Relaxed structures from a DFT study of interstitial H in amorphous InGaZnO4 (cooled at 270 K/ps)

They can include metastable forms and reference structures, such as a clean host or a free molecule. Learned potentials proposed many of the starting structures, and made any amorphous part.

A periodic cell (24 Ga, 1 H, 24 In, 96 O and 24 Zn atoms, charge -1), relaxed in HSE06:
169
Lattice="12.9061 0 0 0 12.9061 0 0 0 12.9061" pbc="T T T"
O 4.143 4.111 0.079
O 2.488 6.999 0.289
Zn 2.812 2.813 0.435
Zn 5.552 2.892 0.4
Zn 6.374 7.353 0.393
Ga 10.637 10.357 0.69
O 6.078 12.04 0.738
O 10.031 4.173 0.791
O 11.325 12.027 0.769
O 4.259 1.435 0.862
O 12.082 6.014 1.007
O 7.385 2.748 1.05
Zn 10.367 2.241 1.203
O 8.898 10.434 1.283
In 1.17 5.881 1.351
O 11.598 8.995 1.407
In 7.974 4.705 1.488
In 3.19 8.438 1.637
Zn 0.697 2.109 1.699
O 4.965 7.301 1.705
O 1.609 10.117 1.662
O 1.716 3.95 1.913
O 9.448 0.689 2.001
O 11.893 1.627 2.271
O 8.183 7.464 2.261
Zn 7.733 1.331 2.4
Zn 10.945 5.228 2.353
Ga 8.223 9.262 2.494
Ga 11.101 12.814 2.512
O 2.091 1.106 2.618
In 1.902 11.934 2.653
Zn 5.993 11.859 2.722
O 1.446 7.513 2.825
Ga 4.117 1.209 2.91
O 6.542 9.963 2.867
O 4.265 3.131 3.029
In 0.072 9.174 2.981
O 12.543 11.505 3.1
O 4.025 12.053 3.084
O 6.548 5.179 3.168
Ga 5.078 6.359 3.246
O 6.015 0.899 3.267
O 9.153 5.003 3.254
Ga 2.776 4.097 3.513
O 3.742 8.846 3.712
O 12.168 4.933 3.823
Ga 7.828 6.555 3.829
Zn 5.932 3.441 3.934
O 3.476 5.797 3.925
O 11.639 7.754 3.905
O 9.359 9.754 3.932
O 7.783 2.543 4.001
Ga 5.516 9.118 4.135
O 6.16 7.41 4.396
O 10.519 12.461 4.492
O 7.513 12.169 4.641
Ga 9.002 3.715 4.666
O 1.789 12.072 4.707
Zn 1.797 1.407 4.778
O 1.686 3.427 4.787
O 3.677 1.182 4.897
Ga 12.343 6.382 4.903
In 2.439 7.676 4.889
Ga 10.238 8.423 4.852
Ga 9.107 11.323 4.899
In 12.498 3.268 5.038
O 10.494 2.827 5.121
O 9.019 7.103 5.093
O 0.821 9.198 5.07
In 12.655 12.181 5.104
Ga 6.867 1.146 5.172
In 3.828 12.002 5.299
O 12.852 1.272 5.44
O 5.442 10.224 5.61
Zn 10.139 1.07 5.758
O 5.881 2.808 5.769
O 1.053 6.36 5.81
O 8.387 4.668 6.12
O 5.646 0.079 6.229
O 10.985 9.265 6.33
O 8.259 1.312 6.449
O 11.271 6.368 6.422
Ga 6.735 11.441 6.377
Zn 4.393 1.823 6.574
Ga 12.82 9.648 6.59
O 8.501 10.717 6.566
Ga 9.463 6.049 6.699
O 3.283 7.97 6.932
Zn 6.606 4.105 6.975
O 12.777 11.422 7.011
O 12.806 3.873 7.054
O 3.236 11.157 7.07
Ga 1.205 5.13 7.191
O 5.764 5.783 7.231
O 10.33 0.024 7.47
In 4.583 9.656 7.592
O 8.77 7.46 7.668
H 11.936 2.019 7.773
O 2.876 4.88 7.828
In 9.546 9.428 7.907
In 1.612 1.597 8.004
Zn 6.989 6.991 7.972
Zn 11.953 7.24 8.005
Ga 8.794 0.787 8.117
O 6.119 10.982 8.104
O 0.313 8.867 8.237
In 4.197 6.471 8.341
O 4.492 2.413 8.426
O 9.977 5.1 8.515
Zn 2.159 8.544 8.48
O 12.359 1.741 8.59
Zn 11.801 4.327 8.704
O 0.242 5.853 8.742
O 5.542 8.156 8.721
Zn 2.475 11.534 8.737
In 11.957 12.498 8.689
O 7.087 3.639 8.871
O 9.61 2.148 9.085
O 7.398 0.307 9.23
Ga 3.44 3.714 9.19
Ga 8.873 3.792 9.172
O 10.835 8.125 9.256
O 10.866 10.786 9.346
O 3.243 9.894 9.434
O 1.204 12.723 9.404
In 6.019 1.843 9.645
O 8.366 9.545 9.635
Ga 6.219 11.787 9.719
O 1.94 2.874 9.761
Zn 9.487 6.822 9.828
O 2.77 7.226 9.85
O 7.533 6.562 9.954
O 4.53 4.942 10.106
In 12.273 9.453 10.256
Zn 11.004 1.98 10.447
O 5.028 0.126 10.534
In 6.712 8.48 10.535
In 1.02 6.392 10.574
Ga 9.543 10.447 10.654
O 11.754 0.224 10.829
O 11.745 3.818 10.769
In 6.648 4.904 10.863
O 8.803 4.101 11.025
Zn 3.786 8.781 10.972
O 6.056 10.514 10.998
Zn 0.773 3.338 11.24
O 6.381 2.784 11.432
O 0.087 7.932 11.448
In 0.831 0.058 11.488
O 0.572 10.754 11.455
O 10.315 6.373 11.583
O 5.084 7.391 11.567
O 8.817 11.779 11.626
Ga 10.391 4.592 11.894
O 1.592 4.968 11.868
O 10.647 9.56 11.878
In 3.741 5.823 12.011
Zn 8.169 2.455 12.112
O 9.948 1.834 12.198
Zn 10.299 12.861 12.261
O 7.468 8.693 12.489
In 4.481 12.664 12.528
O 1.109 1.944 12.591
O 3.43 9.572 12.697
Ga 1.859 10.454 12.701
In 7.322 10.73 12.737
O 2.429 12.248 12.709
In 11.41 7.608 12.77
O 6.905 5.506 12.872

A periodic cell (24 Ga, 24 In, 96 O and 24 Zn atoms), relaxed in r2SCAN:
168
Lattice="12.9061 0 0 0 12.9061 0 0 0 12.9061" pbc="T T T"
Zn 2.853 2.925 0.308
O 2.526 7.085 0.257
Zn 5.566 2.952 0.407
Zn 6.348 7.362 0.351
Ga 10.655 10.399 0.726
O 6.092 12.05 0.676
O 4.261 1.486 0.818
O 10.058 4.185 0.844
O 11.384 12.059 0.8
O 12.101 6.046 1.016
O 7.398 2.742 1.055
Zn 10.435 2.274 1.288
In 1.21 5.919 1.284
O 8.899 10.476 1.272
In 8.012 4.711 1.485
O 11.567 9.01 1.457
Zn 0.769 2.159 1.634
In 3.221 8.488 1.642
O 1.554 10.091 1.62
O 5.03 7.394 1.74
O 1.791 3.974 1.834
O 9.552 0.717 2.109
O 8.287 7.501 2.324
Zn 7.788 1.313 2.382
O 12.009 1.692 2.396
Zn 10.984 5.255 2.365
Ga 8.297 9.304 2.527
In 1.905 11.957 2.545
O 2.138 1.139 2.585
Zn 6.017 11.856 2.643
Ga 11.205 12.846 2.567
Ga 4.196 1.216 2.832
O 1.478 7.519 2.839
O 6.606 10.011 2.884
O 4.36 3.13 2.99
In 0.076 9.156 2.999
O 4.044 12.081 2.978
O 12.595 11.585 3.142
O 6.081 0.846 3.236
O 6.601 5.191 3.163
Ga 5.128 6.367 3.237
O 9.214 5.007 3.29
Ga 2.851 4.101 3.431
O 3.75 8.921 3.723
O 12.215 4.873 3.816
Zn 6.022 3.446 3.918
O 3.514 5.797 3.892
Ga 7.884 6.556 3.861
O 11.651 7.704 3.92
O 9.489 9.82 3.93
O 7.876 2.504 4.002
Ga 5.548 9.123 4.102
O 6.191 7.423 4.407
Zn 1.913 1.361 4.623
O 1.861 12.122 4.639
O 1.75 3.337 4.658
Ga 9.115 3.673 4.654
O 10.668 12.524 4.664
O 7.686 12.243 4.753
O 3.769 1.167 4.92
Ga 12.347 6.322 4.902
In 2.45 7.699 4.88
Ga 10.26 8.421 4.856
In 12.603 3.172 4.979
Ga 9.252 11.342 4.997
O 0.83 9.264 5.077
Ga 6.997 1.148 5.202
O 10.61 2.754 5.16
O 9.029 7.127 5.17
In 3.915 11.967 5.23
In 12.778 12.182 5.205
O 5.449 10.271 5.56
O 5.961 2.812 5.735
O 1.059 6.375 5.806
Zn 10.12 1.091 5.945
O 0.345 1.248 5.935
O 8.425 4.628 6.072
O 5.74 0.074 6.239
O 11.313 6.193 6.445
O 11.03 9.171 6.378
Ga 6.793 11.406 6.389
Zn 4.567 1.764 6.544
O 8.272 1.476 6.587
Ga 12.847 9.615 6.642
O 8.522 10.587 6.559
Ga 9.494 5.97 6.718
O 3.255 7.982 6.94
O 0.163 3.735 7.01
Zn 6.686 4.082 6.965
O 5.795 5.75 7.146
O 3.244 11.239 7.053
O 12.779 11.395 7.112
Ga 1.231 5.206 7.22
In 4.542 9.645 7.543
O 10.171 12.822 7.541
O 2.939 4.843 7.675
O 8.834 7.352 7.762
Zn 7.013 6.939 7.913
In 9.574 9.367 7.942
In 0.915 1.892 7.96
Zn 11.928 7.17 8.002
O 6.121 10.89 8.083
Ga 8.676 0.746 8.23
In 4.227 6.442 8.29
O 0.348 8.778 8.258
O 4.316 2.245 8.376
O 9.969 4.907 8.503
Zn 11.738 4.014 8.596
Zn 2.196 8.506 8.623
O 11.934 1.959 8.738
O 0.146 5.709 8.718
O 5.564 8.124 8.656
Zn 2.398 11.592 8.687
In 11.827 12.567 8.737
O 7.018 3.574 8.873
Ga 3.404 3.691 9.07
O 1.17 0.038 9.212
O 7.207 0.214 9.206
Ga 8.816 3.68 9.244
O 10.864 8.059 9.291
O 10.864 10.749 9.342
O 3.239 9.955 9.437
O 9.314 1.95 9.463
O 1.784 2.982 9.557
In 5.903 1.793 9.654
O 8.377 9.534 9.658
Ga 6.059 11.713 9.696
Zn 9.491 6.73 9.816
O 2.726 7.04 9.808
O 7.518 6.459 9.921
O 4.525 4.868 10.013
In 12.298 9.437 10.238
O 4.864 0.047 10.523
Zn 10.99 1.973 10.537
In 0.89 6.351 10.534
In 6.777 8.386 10.477
Ga 9.557 10.453 10.673
O 11.747 0.151 10.88
O 11.723 3.836 10.882
In 6.614 4.832 10.895
Zn 4.108 9.183 11.035
O 5.921 10.397 10.969
O 8.771 4.095 11.087
Zn 0.713 3.375 11.206
O 0.713 10.777 11.276
In 0.848 0.1 11.425
O 6.372 2.7 11.443
O 5.069 7.494 11.534
O 0.097 7.939 11.489
O 10.259 6.39 11.612
O 8.793 11.794 11.615
In 3.674 5.93 11.827
Ga 10.377 4.606 11.939
O 1.582 4.979 11.864
O 10.693 9.609 11.902
Zn 8.186 2.385 12.094
O 9.982 1.821 12.314
Zn 10.276 12.845 12.32
O 1.163 1.99 12.517
O 7.512 8.659 12.454
In 4.411 12.642 12.564
Ga 1.845 10.46 12.673
In 7.307 10.688 12.706
In 11.37 7.635 12.788
O 3.526 9.772 12.774
O 2.319 12.294 12.814
O 4.195 4.205 12.851
O 6.899 5.52 12.884
